Relaxed point defects in Pd2B (Pnnm)

Each is one defect in a periodic cell, named by the atoms that it adds and removes. Nearby atoms may have rearranged, and its site needn't be the most stable one. Unless it was free, the lattice is the bulk crystal's, which may come from another functional.

Ag in place of one Pd atom (AgB16Pd31), relaxed in r2SCAN:
48
Lattice="-4.7014 -5.1473 6.2908 4.7014 -5.1473 6.2908 4.7014 5.1473 6.2908" pbc="T T T"
Pd 1.158 -0.803 1.553
Pd -1.162 -1.75 3.084
B 2.35 -2.561 4.719
B -2.251 -2.503 4.653
Pd 1.151 -0.794 4.71
B 0.008 -5.139 6.293
Pd 1.203 -3.37 6.293
Pd -1.195 -1.783 6.293
Pd 3.493 -1.737 6.293
Pd 3.499 3.294 6.293
B 4.611 5.031 6.293
Pd 1.157 -5.957 7.86
Pd -1.147 -4.318 7.863
Pd 3.552 -4.332 7.851
B 2.351 -2.561 7.867
B -2.252 -2.504 7.932
Pd 1.151 -0.794 7.875
Pd 5.876 -0.8 7.867
Pd 3.547 0.789 7.875
Pd -1.195 -6.908 9.433
B 0.01 -5.148 9.433
B 4.722 -5.122 9.422
Pd 1.206 -3.38 9.434
Pd 5.909 -3.357 9.409
Pd 3.506 -1.76 9.443
B 4.712 -0.001 9.443
Pd 5.907 1.767 9.442
Pd -1.162 -1.75 9.502
Pd 1.175 -5.947 11.009
Pd -1.155 -4.359 11.002
Pd 3.549 -4.349 10.998
B 2.361 -2.573 11.011
B 7.023 -2.603 11.013
Pd 1.158 -0.803 11.033
Pd 5.858 -0.809 11.016
Pd 3.554 0.829 11.014
Ag 1.141 -8.524 12.583
B 4.693 -5.153 12.583
B 0.009 -5.135 12.584
Pd 1.211 -3.382 12.583
Pd 5.868 -3.389 12.584
Pd 3.509 -1.759 12.583
Pd 3.549 -4.349 14.169
B 2.361 -2.573 14.156
B 7.023 -2.603 14.154
B 4.722 -5.123 15.745
Pd 5.909 -3.357 15.758
Pd 3.552 -4.332 17.316

Ag in place of one B atom (AgB15Pd32), relaxed in r2SCAN:
48
Lattice="-4.7014 -5.1473 6.2908 4.7014 -5.1473 6.2908 4.7014 5.1473 6.2908" pbc="T T T"
Pd -1.198 -1.712 3.055
B 0.086 -0.008 3.091
B 2.448 -2.66 4.729
Pd 3.483 0.831 4.683
Pd 0.99 -0.963 4.898
Pd -1.321 -1.676 6.245
Pd 3.294 3.311 6.181
Pd 1.272 -3.428 6.266
Pd 3.452 -1.698 6.302
Pd -1 -4.054 7.73
Pd 1.065 -5.971 7.847
Pd 1.023 -0.85 7.847
Pd 5.819 -0.719 7.83
Pd 3.567 0.855 7.787
Pd 3.429 -4.327 7.945
B 2.306 -2.555 7.873
Pd -2.563 -5.749 8.917
Pd 5.755 -3.264 9.343
B -0.246 -5.264 9.366
Pd 1.164 -3.438 9.425
Pd -1.288 -1.763 9.394
Pd 3.475 -1.698 9.386
B 4.669 0.086 9.396
Pd 1.421 1.549 9.378
Pd 5.909 1.853 9.424
Pd -0.771 -7.398 9.615
Pd 1.206 -0.871 10.693
B 2.32 -7.638 10.917
Pd 1.133 -5.838 10.926
Pd 3.551 -4.329 10.93
B 6.912 -2.605 10.925
B 2.339 -2.599 10.956
Pd 5.798 -0.777 10.953
Pd 3.585 0.903 10.999
Pd 8.267 0.653 11.188
Pd 1.096 -8.321 12.428
B 0.005 -5.092 12.52
B 4.701 0.018 12.536
B 4.595 -5.112 12.595
Pd 5.785 -3.402 12.551
Pd 1.195 -3.315 12.581
Pd 3.435 -1.694 12.558
Ag 0.717 -0.555 13.166
B 2.22 -7.673 14.067
Pd 3.454 -4.326 14.128
B 7.009 -2.566 14.093
B 2.395 -2.458 14.204
B 4.528 -5.086 15.745
